Relaxed surfaces of Zr2O3 (P-4m2)

Miller indices refer to the conventional cell with roughly a = 3.2 Å, c = 5.8 Å. A slab's termination, or an adsorbate's site, needn't be the most stable one. Unless it was free, the lattice is the bulk crystal's, which may come from another functional.

A (001) slab (6 O and 4 Zr atoms), relaxed in r2SCAN:
10
Lattice="3.1496 0 0 0 3.1496 0 0 0 24.8085" pbc="T T F"
O 1.575 0 7.493
Zr 0 1.575 8.166
O 1.575 1.575 9.571
Zr 1.575 0 10.962
O 0 1.575 11.631
O 1.575 0 13.178
Zr 0 1.575 13.846
O 1.575 1.575 15.237
Zr 1.575 0 16.642
O 0 1.575 17.315

A (001) slab with H added as an adsorbate (1 H, 24 O and 16 Zr atoms), relaxed in r2SCAN with the first 20 atoms held:
41
Lattice="6.2993 0 0 0 6.2993 0 0 0 24.8085" pbc="T T F"
O 1.575 0 6.243
O 4.724 0 6.243
O 1.575 3.15 6.243
O 4.724 3.15 6.243
Zr 0 1.575 6.916
Zr 3.15 1.575 6.916
Zr 0 4.724 6.916
Zr 3.15 4.724 6.916
O 1.575 1.575 8.321
O 4.724 1.575 8.321
O 1.575 4.724 8.321
O 4.724 4.724 8.321
Zr 1.575 0 9.712
Zr 4.724 0 9.712
Zr 1.575 3.15 9.712
Zr 4.724 3.15 9.712
O 0 1.575 10.381
O 3.15 1.575 10.381
O 0 4.724 10.381
O 3.15 4.724 10.381
O 1.575 0 11.937
O 4.724 0 11.919
O 1.575 3.15 11.926
O 4.724 3.15 11.918
Zr 0.007 1.577 12.597
Zr 3.143 1.577 12.597
Zr 0.007 4.723 12.597
Zr 3.143 4.723 12.597
O 1.575 1.581 14.009
O 4.724 1.565 13.963
O 1.575 4.718 14.009
O 4.724 4.735 13.963
Zr 4.724 0 15.414
Zr 1.575 3.15 15.429
Zr 4.724 3.15 15.404
Zr 1.575 0 15.551
O 3.197 1.656 16.015
O 6.252 1.656 16.015
O 3.197 4.643 16.015
O 6.252 4.643 16.015
H 1.575 0 17.412

A (001) slab (24 O and 16 Zr atoms), relaxed in r2SCAN with the first 20 atoms held:
40
Lattice="6.2993 0 0 0 6.2993 0 0 0 24.8085" pbc="T T F"
O 1.575 0 6.243
O 4.724 0 6.243
O 1.575 3.15 6.243
O 4.724 3.15 6.243
Zr 0 1.575 6.916
Zr 3.15 1.575 6.916
Zr 0 4.724 6.916
Zr 3.15 4.724 6.916
O 1.575 1.575 8.321
O 4.724 1.575 8.321
O 1.575 4.724 8.321
O 4.724 4.724 8.321
Zr 1.575 0 9.712
Zr 4.724 0 9.712
Zr 1.575 3.15 9.712
Zr 4.724 3.15 9.712
O 0 1.575 10.381
O 3.15 1.575 10.381
O 0 4.724 10.381
O 3.15 4.724 10.381
O 1.575 0 11.931
O 4.724 0 11.931
O 1.575 3.15 11.928
O 4.724 3.15 11.928
Zr 0 1.575 12.598
Zr 3.15 1.575 12.598
Zr 0 4.724 12.598
Zr 3.15 4.724 12.598
O 1.575 1.577 13.988
O 4.724 1.577 13.988
O 1.575 4.723 13.988
O 4.724 4.723 13.988
Zr 1.575 0 15.389
Zr 4.724 0 15.389
Zr 1.575 3.15 15.393
Zr 4.724 3.15 15.394
O 0 1.579 16.066
O 3.15 1.579 16.066
O 0 4.72 16.066
O 3.15 4.72 16.066
